Relaxed crystal structures

LiB3O5 (Cm), relaxed in r2SCANh:
{"group": "Cm", "cell": {"a": 4.481, "b": 11.967, "c": 3.383, "beta": 99.48}, "sites": [["Li", "2a", 0.223, 0, 0.862], ["B", "4b", 0.6741, 0.1994, -0.0707], ["B", "2a", 0.7619, 0, 0.1441], ["O", "4b", 0.5838, 0.0953, 0.019], ["O", "4b", -0.0308, 0.2152, -0.1224], ["O", "2a", 0.0344, 0, 0.338]]}

LiHB2O4 (P1), relaxed in r2SCANh:
{"group": "P1", "cell": {"a": 5.395, "b": 4.397, "c": 3.275, "alpha": 76.81, "beta": 71.76, "gamma": 84.45}, "sites": [["Li", "1a", 0.462, 0.815, 0.755], ["H", "1a", 0.4739, 0.2369, 1.0392], ["B", "1a", 0.1212, 0.3265, 0.9248], ["B", "1a", 0.8799, 0.8425, -0.016], ["O", "1a", 0.1, 0.0186, 0.905], ["O", "1a", 0.9289, 0.5442, -0.1136], ["O", "1a", 0.3419, 0.4074, 0.9844], ["O", "1a", 0.6354, -0.0618, 0.1335]]}

LiBO2 (R3), relaxed in r2SCANh:
{"group": "R3", "cell": {"a": 12.077, "c": 3.14}, "sites": [["Li", "9b", 0.1947, -0.1125, 0.16], ["B", "9b", 0.134, 0.0469, 0.0205], ["O", "9b", 0.0443, -0.085, 0.0313], ["O", "9b", 0.256, 0.082, 0.0069]]}

LiBO2 (Pc), relaxed in r2SCANh:
{"group": "Pc", "cell": {"a": 3.201, "b": 5.851, "c": 4.371, "beta": 120.58}, "sites": [["Li", "2a", 0.738, 0.3774, 0.78], ["B", "2a", -0.0527, 0.1164, 0.3567], ["O", "2a", -0.078, 0.0799, 0.029], ["O", "2a", -0.0015, 0.3269, 0.4786]]}

LiBO2 (C2), relaxed in r2SCANh:
{"group": "C2", "cell": {"a": 5.692, "b": 4.3, "c": 6.031, "beta": 93.95}, "sites": [["Li", "4c", 0.1789, 0.878, 0.3708], ["B", "4c", 0.2661, 0.3592, 0.1152], ["O", "4c", 0.2574, 0.0371, 0.0781], ["O", "4c", 0.303, 0.4604, 0.321]]}

LiBO2 (P21), relaxed in r2SCANh:
{"group": "P2_1", "cell": {"a": 5.741, "b": 4.34, "c": 3.255, "beta": 113.19}, "sites": [["Li", "2a", 0.4371, 0.89, 0.2019], ["B", "2a", 0.1263, 0.357, 0.0505], ["O", "2a", 0.0858, 0.0371, 0.0203], ["O", "2a", 0.36, 0.4553, 0.1498]]}

LiBeBO3 (P1), relaxed in r2SCANh:
{"group": "P1", "cell": {"a": 4.699, "b": 4.666, "c": 2.849, "alpha": 101.43, "beta": 60.46, "gamma": 120.31}, "sites": [["Li", "1a", 0.252, 0.659, 0.237], ["Be", "1a", 0.5966, 0.3322, 0.202], ["B", "1a", -0.0199, 0.0034, 0.0252], ["O", "1a", 0.3339, 0.2819, 0.9113], ["O", "1a", 0.7128, 0.048, 0.0434], ["O", "1a", 0.9465, 0.6944, 0.0254]]}
